Relaxed structures from a DFT study of interstitial H near the interface of monoclinic HfO2(001) on amorphous SiO2

They can include metastable forms and reference structures, such as a clean host or a free molecule. Learned potentials proposed many of the starting structures, and made any amorphous part.

A periodic cell (HHf50O178Si39, charge +1), relaxed in HSE06:
268
Lattice="11.4649 0 0 0.1224 11.5557 0 0 0 26.6217" pbc="T T T"
O 10.49 1.84 0.106
O 0.525 4.086 0.051
O 2.879 8.649 0.089
O 7.941 8.848 0.108
O 3.447 11.328 0.096
O 1.186 6.739 0.217
O 6.144 4.154 0.309
O 2.778 2.302 0.515
O 9.635 5.299 0.534
O 0.589 9.31 0.511
O 7.452 0.27 0.62
O 5.466 7.021 0.75
Hf 5.686 11.412 0.665
Hf 3.556 6.789 0.928
Hf 9.998 9.021 0.968
Hf 0.779 2.239 1.216
Hf 7.747 4.497 1.243
Hf 9.121 0.798 1.402
Hf 4.714 3.199 1.384
Hf 2.402 10.104 1.548
Hf 0.126 5.592 1.581
Hf 6.822 8.004 1.673
O 1.189 0.32 1.781
O 8.304 2.696 1.818
O 3.609 4.915 1.761
O 5.847 9.74 1.887
O 10.628 7.361 2.01
O 5.465 1.462 2.366
O 10.124 10.7 2.402
O 0.904 3.783 2.542
O 7.743 6.176 2.466
O 3.279 8.362 2.567
O 10.818 1.755 2.74
O 8.614 8.677 2.723
O 6.299 4.032 2.826
O 1.66 6.276 2.835
O 3.848 10.969 2.788
O 3.536 2.861 3.226
O 10.324 5.124 3.235
O 8.139 0.565 3.284
O 1.244 9.744 3.273
O 5.884 7.589 3.488
Hf 0.211 0.006 3.646
Hf 7.142 2.299 3.676
Hf 2.618 4.628 3.687
Hf 9.493 6.975 3.705
Hf 4.831 9.355 3.737
Hf 3.967 1.062 4.021
Hf 10.856 3.36 4.149
Hf 1.763 7.939 4.124
Hf 8.664 10.309 4.092
Hf 6.315 5.7 4.167
O 1.933 0.799 4.412
O 8.854 3.043 4.512
O 4.319 5.402 4.481
O 6.652 10.036 4.462
O 11.221 7.57 4.572
O 5.858 1.323 5.037
O 10.54 10.56 5.049
O 1.302 3.645 5.104
O 8.214 5.937 5.123
O 3.638 8.258 5.159
O 11.15 1.474 5.34
O 4.374 10.727 5.35
O 6.602 3.785 5.384
O 2.063 6.082 5.419
O 8.949 8.391 5.38
O 3.594 2.056 5.9
O 1.361 8.976 5.928
O 8.278 11.31 5.926
O 10.497 4.388 5.962
O 5.957 6.607 6.05
Hf 1.594 1.749 6.271
Hf 8.482 4.064 6.334
Hf 10.851 8.629 6.337
Hf 6.281 10.97 6.285
Hf 3.929 6.373 6.36
Hf 9.9 0.429 6.7
Hf 5.321 2.754 6.7
Hf 3.104 9.669 6.735
Hf 0.771 5.073 6.778
Hf 7.7 7.356 6.785
O 2.125 11.454 7.042
O 8.968 2.245 7.141
O 4.371 4.542 7.135
O 6.718 9.133 7.111
O 11.306 6.858 7.238
O 10.873 10.293 7.647
O 6.21 1.061 7.661
O 1.651 3.365 7.718
O 8.572 5.662 7.778
O 3.997 7.973 7.766
O 4.784 10.53 7.93
O 0.098 1.309 7.955
O 7.019 3.634 7.99
O 2.453 5.928 8.036
O 9.355 8.2 8.048
O 8.825 0.093 8.525
O 4.278 2.436 8.531
O 2.013 9.318 8.52
O 11.152 4.71 8.632
O 6.664 7.038 8.686
Hf 7.902 1.878 8.892
Hf 3.337 4.212 8.935
Hf 5.667 8.812 8.931
Hf 1.078 11.124 8.865
Hf 10.229 6.514 9.06
Hf 4.695 0.601 9.276
Hf 0.152 2.895 9.364
Hf 7.103 5.206 9.416
Hf 2.49 7.568 9.43
Hf 9.373 9.849 9.35
O 2.694 0.274 9.661
O 7.392 9.535 9.74
O 9.639 2.46 9.882
O 5.1 4.902 9.863
O 0.526 7.111 9.911
O 11.253 10.134 10.204
O 6.574 0.842 10.255
O 2.013 3.208 10.31
O 8.949 5.384 10.418
O 4.421 7.736 10.392
O 7.327 3.292 10.527
O 5.13 10.226 10.509
O 0.455 1.005 10.556
O 2.84 5.592 10.618
O 9.692 7.899 10.763
O 4.301 1.629 11.065
O 2.105 8.794 11.132
O 8.964 10.951 11.144
O 11.259 3.917 11.302
Hf 2.315 1.192 11.524
O 6.711 6.133 11.544
Hf 9.197 3.624 11.58
Hf 4.721 5.922 11.621
Hf 7.052 10.465 11.597
Hf 0.119 8.244 11.699
Hf 6.114 2.199 11.788
Hf 10.75 11.524 11.837
Hf 1.597 4.588 11.925
Hf 3.856 9.448 11.897
O 2.998 11.114 12.324
Hf 8.399 7.054 12.365
O 7.505 8.76 12.396
O 4.991 3.856 12.494
O 1.419 6.772 12.551
O 11.009 9.82 12.705
O 9.627 1.65 12.799
O 2.504 2.9 12.846
O 7.187 0.676 12.871
O 7.604 3.072 13.028
O 3.973 7.669 12.988
O 9.354 4.904 13.123
O 5.438 10.504 13.077
O 0.686 0.647 13.159
O 10.507 7.051 13.206
O 3.241 5.349 13.267
Si 3.973 3.104 13.54
O 4.749 1.594 13.591
Si 8.234 1.704 13.64
Si 2.683 6.847 13.568
O 0.453 4.746 13.79
Si 10.471 5.628 14.014
Si 5.016 0.047 14.231
O 1.588 9.801 14.26
O 8.176 6.905 14.384
H 0.638 4.178 14.544
Si 0.818 11.262 14.465
O 2.246 7.372 15.034
O 10.775 11.011 15.049
O 3.838 3.492 15.059
O 3.907 11.044 15.068
O 8.181 1.683 15.261
O 6.128 0.242 15.367
Si 1.594 8.779 15.531
O 10.421 5.331 15.601
O 8.953 9.121 15.593
O 1.501 0.382 15.719
Si 8.247 7.662 15.792
O 11.515 8.638 15.961
Si 10.349 9.782 16.028
Si 6.874 1.375 16.228
Si 2.891 11.101 16.306
O 5.971 2.723 16.415
O 6.776 7.821 16.407
Si 4.577 3.559 16.488
O 2.454 9.566 16.664
O 4.746 5.136 16.762
O 9.055 6.896 17.001
Si 10.261 5.845 17.145
O 3.506 2.94 17.51
O 10.264 10.351 17.514
O 3.397 0.296 17.571
O 0.181 6.539 17.588
O 4.586 7.685 17.65
O 7.192 0.765 17.684
Si 6.094 8.294 17.782
Si 4.215 6.128 17.934
O 6.333 9.88 17.86
O 2.638 5.978 18.151
O 10.021 4.684 18.276
Si 3.069 1.665 18.384
O 1.497 1.686 18.712
Si 7.033 11.068 18.708
Si 1.225 6.363 18.808
Si 10.071 10.591 19.087
O 5.019 5.63 19.238
O 6.672 7.674 19.174
O 8.471 10.685 19.361
O 10.734 0.38 19.487
O 1.348 7.724 19.638
O 3.984 1.71 19.692
Si 10.73 4.379 19.742
O 0.669 5.186 19.759
Si 0.393 1.461 19.882
O 10.759 9.381 19.917
O 5.951 11.371 19.862
O 11.043 2.834 20.024
Si 6.165 6.415 20.052
O 7.412 5.449 20.333
Si 0.737 8.923 20.505
O 1.825 10.131 20.464
Si 4.833 0.774 20.689
O 9.814 4.86 20.981
O 1.203 0.999 21.225
O 5.853 1.709 21.503
O 5.466 6.811 21.467
Si 8.336 5.008 21.582
Si 2.214 11.232 21.602
O 3.818 11.538 21.563
O 5.234 4.19 21.981
O 0.552 8.481 22.054
O 7.754 3.588 22.163
Si 6.253 2.993 22.373
Si 5.034 5.694 22.556
O 8.294 6.187 22.712
O 1.731 10.597 23.033
O 3.539 5.816 23.088
Si 0.753 9.328 23.414
O 6.048 2.465 23.898
O 5.991 5.839 23.851
Si 7.383 6.605 24.001
O 10.786 9.813 23.958
O 10.132 0.699 24.333
O 7.112 8.168 24.259
O 11.238 2.982 24.416
O 1.697 4.689 24.358
Si 3.211 5.173 24.546
O 8.286 10.407 24.491
O 3.52 1.427 24.588
O 1.335 8.396 24.598
O 10.694 5.492 24.762
Si 9.81 10.764 24.8
Si 4.796 2.428 24.894
O 4.127 3.885 24.923
Si 0.325 4.358 25.063
Si 11.09 1.613 25.208
O 8.131 6.027 25.324
Si 7.277 9.416 25.29
O 1.124 1.081 25.687
O 3.45 6.217 25.696
O 5.948 10.203 25.712
Si 9.676 6.208 25.782
Si 2.761 1.097 25.982
O 10.14 7.712 26.018
Si 1.381 8.216 26.194
O 5.199 1.83 26.367
O 9.971 10.765 26.419

A periodic cell (HHf50O178Si39, net moment 1 μB), relaxed in HSE06:
268
Lattice="11.4649 0 0 0.1224 11.5557 0 0 0 26.6217" pbc="T T T"
O 10.492 1.839 0.108
O 0.52 4.089 0.053
O 2.869 8.653 0.087
O 7.934 8.843 0.104
O 3.448 11.333 0.092
O 1.173 6.741 0.208
O 6.154 4.161 0.311
O 2.774 2.308 0.512
O 9.627 5.305 0.524
O 0.581 9.315 0.513
O 7.45 0.269 0.622
Hf 5.683 11.416 0.684
O 5.448 7.029 0.757
Hf 3.539 6.793 0.945
Hf 9.991 9.025 0.975
Hf 0.778 2.243 1.225
Hf 7.752 4.497 1.255
Hf 9.117 0.8 1.411
Hf 4.722 3.204 1.394
Hf 0.121 5.597 1.586
Hf 2.402 10.11 1.551
Hf 6.815 8.001 1.679
O 1.189 0.326 1.777
O 8.308 2.697 1.819
O 3.611 4.913 1.753
O 5.852 9.742 1.887
O 10.62 7.362 2.003
O 5.466 1.46 2.364
O 10.122 10.701 2.398
O 0.902 3.788 2.542
O 7.739 6.177 2.468
O 3.281 8.369 2.561
O 10.817 1.757 2.74
O 8.611 8.679 2.719
O 6.299 4.029 2.83
O 1.673 6.284 2.811
O 3.853 10.975 2.779
O 3.54 2.867 3.225
O 10.322 5.129 3.232
O 8.14 0.569 3.286
O 1.246 9.752 3.268
O 5.885 7.594 3.491
Hf 0.212 0.014 3.654
Hf 7.144 2.303 3.694
Hf 2.615 4.633 3.69
Hf 9.488 6.981 3.713
Hf 4.833 9.362 3.745
Hf 3.968 1.067 4.031
Hf 1.765 7.944 4.125
Hf 8.662 10.311 4.102
Hf 10.852 3.365 4.161
Hf 6.314 5.701 4.181
O 1.933 0.806 4.405
O 8.851 3.05 4.513
O 4.318 5.404 4.472
O 6.651 10.044 4.458
O 11.221 7.579 4.558
O 5.861 1.33 5.038
O 10.542 10.569 5.045
O 1.302 3.654 5.098
O 8.217 5.944 5.125
O 3.638 8.267 5.15
O 11.152 1.481 5.337
O 4.377 10.738 5.344
O 6.605 3.793 5.389
O 2.06 6.089 5.393
O 8.95 8.397 5.373
O 3.595 2.061 5.897
O 1.361 8.981 5.916
O 8.28 11.31 5.927
O 10.495 4.388 5.963
O 5.954 6.606 6.05
Hf 1.593 1.759 6.282
Hf 10.85 8.634 6.339
Hf 6.281 10.972 6.297
Hf 8.478 4.07 6.356
Hf 3.922 6.373 6.363
Hf 9.903 0.435 6.712
Hf 5.318 2.763 6.719
Hf 3.102 9.678 6.738
Hf 0.775 5.08 6.783
Hf 7.694 7.359 6.8
O 2.132 11.469 7.032
O 8.967 2.248 7.137
O 4.368 4.545 7.13
O 6.714 9.134 7.099
O 11.298 6.86 7.218
O 10.875 10.293 7.641
O 6.212 1.06 7.662
O 1.648 3.368 7.709
O 3.996 7.978 7.749
O 8.569 5.663 7.786
O 4.785 10.535 7.929
O 0.101 1.308 7.951
O 7.019 3.634 8.001
O 2.448 5.934 7.996
O 9.353 8.206 8.034
O 8.829 0.095 8.523
O 4.279 2.441 8.534
O 2.011 9.344 8.496
O 11.163 4.723 8.63
O 6.663 7.044 8.685
Hf 7.904 1.884 8.904
Hf 5.659 8.819 8.943
Hf 1.088 11.135 8.869
Hf 3.333 4.224 8.958
Hf 10.227 6.521 9.062
Hf 4.708 0.608 9.291
Hf 0.167 2.908 9.381
Hf 2.499 7.579 9.421
Hf 9.376 9.846 9.352
Hf 7.09 5.219 9.466
O 2.712 0.276 9.659
O 7.394 9.541 9.726
O 5.087 4.885 9.846
O 9.647 2.445 9.871
O 0.504 7.165 9.878
O 11.255 10.139 10.197
O 6.597 0.847 10.259
O 2.04 3.191 10.29
O 8.978 5.382 10.431
O 4.412 7.797 10.37
O 7.345 3.288 10.537
O 2.763 5.745 10.542
O 5.152 10.256 10.512
O 0.474 0.996 10.553
O 9.677 7.904 10.747
O 4.328 1.633 11.081
O 2.097 8.818 11.113
O 8.973 10.939 11.147
O 11.293 3.855 11.291
Hf 2.332 1.193 11.533
O 6.715 6.064 11.511
Hf 9.249 3.612 11.579
Hf 4.638 5.822 11.639
Hf 7.06 10.451 11.597
Hf 0.12 8.243 11.69
Hf 6.144 2.201 11.81
Hf 10.765 11.516 11.829
Hf 1.703 4.613 11.918
Hf 3.863 9.428 11.876
Hf 8.375 7.01 12.333
O 3.025 11.111 12.327
O 7.496 8.727 12.359
O 5.058 3.811 12.616
O 1.419 6.837 12.589
O 11.025 9.819 12.71
O 9.654 1.613 12.816
O 7.202 0.657 12.883
O 2.531 2.846 12.877
O 7.651 3.051 13.036
O 3.97 7.694 13.004
O 9.387 4.874 13.132
O 5.461 10.458 13.091
O 0.698 0.635 13.157
O 10.493 7.04 13.186
O 3.23 5.379 13.306
O 4.762 1.527 13.629
Si 8.258 1.679 13.645
Si 3.991 3.025 13.571
Si 2.685 6.885 13.595
O 0.498 4.745 13.772
Si 10.521 5.614 13.983
Si 5.154 11.543 14.248
O 1.595 9.799 14.284
O 8.134 6.891 14.359
H 0.722 4.214 14.541
Si 0.829 11.26 14.464
O 3.815 3.439 15.084
O 2.262 7.382 15.081
O 3.935 10.972 15.102
O 10.79 11.012 15.068
O 8.188 1.658 15.271
O 6.144 0.195 15.39
O 10.46 5.344 15.582
Si 1.589 8.781 15.554
O 8.952 9.107 15.562
O 1.529 0.393 15.706
Si 8.236 7.649 15.757
O 11.505 8.628 15.967
Si 10.341 9.77 16.015
Si 6.878 1.349 16.228
Si 2.896 11.093 16.311
O 5.97 2.696 16.419
O 6.776 7.829 16.4
Si 4.58 3.541 16.489
O 2.418 9.579 16.706
O 4.749 5.123 16.751
O 9.044 6.881 16.971
Si 10.263 5.847 17.118
O 3.524 2.952 17.549
O 10.225 10.328 17.509
O 3.405 0.303 17.572
O 0.165 6.556 17.601
O 4.584 7.676 17.641
O 7.195 0.756 17.698
Si 6.092 8.287 17.773
Si 4.208 6.118 17.915
O 6.326 9.871 17.878
O 2.629 5.974 18.137
O 10.024 4.678 18.249
Si 3.071 1.663 18.389
O 1.495 1.685 18.705
Si 7.03 11.061 18.718
Si 1.22 6.357 18.803
Si 10.062 10.577 19.08
O 5 5.62 19.228
O 6.667 7.657 19.165
O 8.466 10.676 19.38
O 10.734 0.366 19.469
O 3.967 1.698 19.711
Si 10.722 4.371 19.718
O 0.665 5.171 19.747
O 1.353 7.708 19.653
Si 0.386 1.453 19.867
O 10.761 9.371 19.91
O 5.949 11.367 19.875
O 11.028 2.824 20.006
Si 6.15 6.402 20.04
O 7.392 5.43 20.321
Si 0.736 8.914 20.505
O 1.825 10.122 20.464
Si 4.827 0.766 20.7
O 9.801 4.853 20.956
O 1.194 0.992 21.213
O 5.845 1.706 21.514
O 5.455 6.804 21.455
Si 8.327 5.005 21.567
Si 2.206 11.228 21.6
O 3.812 11.529 21.575
O 5.226 4.188 21.985
O 0.544 8.48 22.055
O 7.749 3.588 22.161
Si 6.247 2.993 22.378
Si 5.028 5.695 22.555
O 8.287 6.196 22.685
O 1.717 10.6 23.03
O 3.537 5.822 23.095
Si 0.74 9.331 23.415
O 5.995 5.848 23.84
O 6.051 2.469 23.904
O 10.77 9.819 23.946
Si 7.387 6.617 23.985
O 7.108 8.179 24.248
O 10.129 0.703 24.334
O 11.233 2.985 24.419
O 1.701 4.681 24.362
O 8.276 10.415 24.492
O 3.522 1.439 24.59
Si 3.211 5.179 24.555
O 1.323 8.405 24.598
O 10.702 5.499 24.758
Si 9.802 10.769 24.801
Si 4.799 2.436 24.903
O 4.137 3.896 24.922
Si 0.325 4.36 25.067
Si 11.09 1.614 25.212
O 8.141 6.037 25.297
Si 7.269 9.421 25.294
O 1.125 1.079 25.675
O 3.442 6.226 25.702
O 5.942 10.208 25.716
Si 9.678 6.217 25.775
Si 2.759 1.103 25.984
O 10.138 7.722 26.009
Si 1.371 8.222 26.196
O 5.201 1.839 26.373
O 9.966 10.765 26.416

A periodic cell (HHf50O178Si39, net moment 1 μB), relaxed in HSE06:
268
Lattice="11.4649 0 0 0.1224 11.5557 0 0 0 26.6217" pbc="T T T"
O 0.514 4.09 0.043
O 10.475 1.843 0.095
O 2.86 8.654 0.074
O 7.921 8.855 0.101
O 3.433 11.331 0.09
O 1.178 6.734 0.211
O 6.113 4.161 0.3
O 2.753 2.306 0.497
O 9.619 5.292 0.536
O 0.568 9.307 0.504
O 7.439 0.277 0.603
O 5.445 7.032 0.73
Hf 5.672 11.423 0.662
Hf 3.537 6.792 0.909
Hf 9.973 9.029 0.965
Hf 0.758 2.245 1.217
Hf 7.715 4.507 1.238
Hf 9.097 0.814 1.403
Hf 4.687 3.203 1.382
Hf 2.381 10.108 1.545
Hf 0.103 5.596 1.584
O 3.582 4.923 1.743
Hf 6.793 8.014 1.671
O 1.168 0.329 1.771
O 8.28 2.708 1.806
O 5.818 9.752 1.872
O 10.598 7.364 1.992
O 5.437 1.462 2.351
O 10.094 10.71 2.385
O 0.875 3.787 2.537
O 7.712 6.184 2.454
O 3.253 8.364 2.549
O 10.79 1.76 2.732
O 8.587 8.687 2.706
O 6.269 4.036 2.818
O 1.633 6.28 2.827
O 3.816 10.974 2.788
O 3.507 2.869 3.212
O 10.3 5.136 3.233
O 8.11 0.58 3.273
O 1.216 9.755 3.257
O 5.854 7.599 3.475
Hf 0.185 0.017 3.646
Hf 7.111 2.311 3.684
Hf 2.587 4.638 3.687
Hf 9.461 6.987 3.701
Hf 4.801 9.367 3.74
Hf 3.934 1.072 4.026
Hf 1.736 7.949 4.118
Hf 8.629 10.32 4.091
Hf 10.819 3.371 4.155
Hf 6.282 5.708 4.169
O 1.899 0.813 4.404
O 8.817 3.058 4.506
O 4.287 5.406 4.469
O 11.189 7.593 4.548
O 6.618 10.053 4.45
O 5.826 1.341 5.029
O 10.508 10.578 5.034
O 1.27 3.663 5.095
O 8.182 5.954 5.11
O 3.606 8.276 5.143
O 11.118 1.49 5.333
O 8.913 8.41 5.35
O 4.347 10.746 5.345
O 6.569 3.804 5.385
O 2.033 6.097 5.399
O 3.558 2.074 5.889
O 1.327 8.997 5.905
O 8.246 11.325 5.916
O 10.461 4.394 5.957
O 5.918 6.62 6.034
Hf 1.557 1.768 6.281
Hf 8.441 4.082 6.349
Hf 10.813 8.657 6.318
Hf 6.247 10.987 6.292
Hf 3.89 6.376 6.365
Hf 9.863 0.455 6.708
Hf 5.275 2.778 6.72
Hf 3.066 9.686 6.733
Hf 0.744 5.084 6.775
Hf 7.657 7.374 6.781
O 2.099 11.481 7.031
O 8.926 2.264 7.135
O 4.325 4.555 7.136
O 6.684 9.155 7.099
O 11.269 6.873 7.195
O 10.837 10.314 7.63
O 6.169 1.074 7.66
O 1.608 3.377 7.712
O 3.958 7.986 7.743
O 8.529 5.68 7.766
O 4.748 10.545 7.933
O 0.061 1.323 7.951
O 6.974 3.646 8.002
O 2.408 5.939 8.008
O 9.319 8.229 7.991
O 8.78 0.115 8.518
O 4.228 2.449 8.531
O 1.97 9.351 8.487
O 11.12 4.737 8.618
O 6.616 7.056 8.661
Hf 7.861 1.906 8.908
Hf 5.618 8.832 8.94
Hf 1.058 11.149 8.864
Hf 3.271 4.228 8.977
Hf 10.197 6.539 9.009
Hf 4.673 0.622 9.295
Hf 9.34 9.863 9.33
Hf 0.117 2.926 9.389
Hf 2.464 7.585 9.42
Hf 7.02 5.237 9.459
O 2.675 0.287 9.663
O 7.365 9.518 9.746
O 5.021 4.9 9.843
O 9.593 2.482 9.871
O 0.459 7.182 9.87
O 11.215 10.158 10.183
O 6.56 0.868 10.261
O 1.973 3.22 10.316
O 8.926 5.45 10.418
O 4.369 7.811 10.36
O 0.434 1.015 10.549
O 5.134 10.261 10.521
O 7.302 3.319 10.554
O 2.691 5.759 10.58
O 9.613 7.958 10.65
O 4.285 1.665 11.073
O 2.07 8.845 11.098
O 8.942 10.937 11.145
O 11.216 3.882 11.299
Hf 2.291 1.219 11.534
O 6.661 6.093 11.462
Hf 9.191 3.637 11.605
Hf 4.575 5.829 11.65
Hf 7.05 10.405 11.623
Hf 0.101 8.273 11.67
Hf 6.102 2.202 11.817
Hf 10.735 11.534 11.821
Hf 3.83 9.44 11.874
Hf 1.581 4.668 11.988
Hf 8.436 6.999 12.115
O 3.013 11.134 12.322
O 7.52 8.689 12.425
O 5.01 3.826 12.626
O 1.397 6.907 12.618
O 11.02 9.85 12.704
O 9.624 1.638 12.799
O 7.18 0.64 12.88
O 2.476 2.873 12.885
O 10.426 7.081 12.99
O 3.95 7.694 13.002
O 0.684 0.654 13.144
O 7.608 3.036 13.056
O 9.156 5.022 13.061
O 5.447 10.446 13.09
O 3.155 5.388 13.349
O 4.736 1.53 13.607
Si 8.232 1.663 13.64
Si 3.941 3.031 13.572
Si 2.658 6.911 13.622
O 0.204 4.92 13.742
Si 10.148 5.821 14.098
Si 5.143 11.549 14.232
O 1.588 9.814 14.297
H 0.408 4.412 14.532
Si 0.839 11.286 14.456
O 8.705 6.808 14.6
O 3.781 3.386 15.103
O 2.276 7.414 15.115
O 3.928 10.977 15.088
O 10.802 11.043 15.066
O 8.192 1.635 15.264
O 6.132 0.198 15.376
Si 1.605 8.811 15.581
O 1.541 0.42 15.696
O 10.383 5.26 15.675
O 8.988 9.183 15.764
Si 8.488 7.647 15.963
O 11.527 8.667 16.029
Si 10.408 9.857 16.097
Si 6.88 1.339 16.218
Si 2.908 11.124 16.307
O 5.976 2.686 16.408
O 6.955 7.681 16.444
Si 4.582 3.524 16.484
O 4.76 5.113 16.69
O 2.439 9.615 16.722
Si 10.394 5.788 17.209
O 9.291 6.97 17.213
O 3.441 0.333 17.553
O 3.564 2.973 17.6
O 0.387 6.395 17.552
O 4.713 7.642 17.624
O 10.396 10.497 17.56
O 7.212 0.743 17.682
Si 6.224 8.234 17.774
O 6.457 9.822 17.828
Si 4.339 6.085 17.914
O 2.797 5.957 18.301
Si 3.119 1.666 18.419
O 10.13 4.677 18.389
Si 7.092 11.036 18.693
O 1.549 1.67 18.766
Si 1.345 6.343 18.847
O 5.233 5.543 19.14
Si 10.14 10.648 19.133
O 6.771 7.66 19.2
O 8.533 10.7 19.368
O 10.772 0.426 19.622
O 1.392 7.758 19.597
O 4.035 1.661 19.728
O 5.992 11.307 19.844
Si 10.836 4.402 19.855
O 0.757 5.237 19.867
O 10.818 9.409 19.926
Si 0.478 1.474 19.97
Si 6.275 6.372 20.039
O 11.177 2.867 20.152
O 7.528 5.438 20.374
Si 0.795 8.935 20.497
O 1.892 10.137 20.48
Si 4.908 0.724 20.698
O 9.904 4.852 21.097
O 1.313 0.998 21.291
O 5.481 6.746 21.411
O 5.951 1.664 21.49
Si 2.3 11.21 21.639
O 3.91 11.491 21.601
Si 8.407 4.997 21.651
O 5.262 4.14 21.953
O 0.599 8.475 22.04
O 7.791 3.581 22.213
Si 6.291 2.961 22.373
Si 5.046 5.647 22.518
O 8.324 6.187 22.764
O 3.548 5.782 23.046
O 1.796 10.562 23.056
Si 0.775 9.318 23.408
O 5.992 5.813 23.818
O 6.035 2.439 23.892
O 10.807 9.835 23.919
Si 7.368 6.597 24.022
O 10.112 0.704 24.321
O 1.676 4.717 24.342
O 7.075 8.156 24.268
O 11.24 2.98 24.408
Si 3.202 5.176 24.52
O 8.292 10.376 24.461
O 3.501 1.422 24.578
O 1.312 8.37 24.595
O 10.661 5.48 24.76
Si 9.811 10.758 24.778
Si 4.776 2.422 24.883
O 4.109 3.88 24.889
Si 0.312 4.362 25.058
Si 11.076 1.61 25.2
Si 7.265 9.419 25.284
O 8.096 6.023 25.357
O 1.106 1.063 25.667
O 3.449 6.225 25.664
O 5.944 10.224 25.691
Si 9.653 6.204 25.789
Si 2.739 1.094 25.975
O 10.115 7.71 26.005
Si 1.361 8.213 26.194
O 5.177 1.837 26.358
O 9.965 10.757 26.394
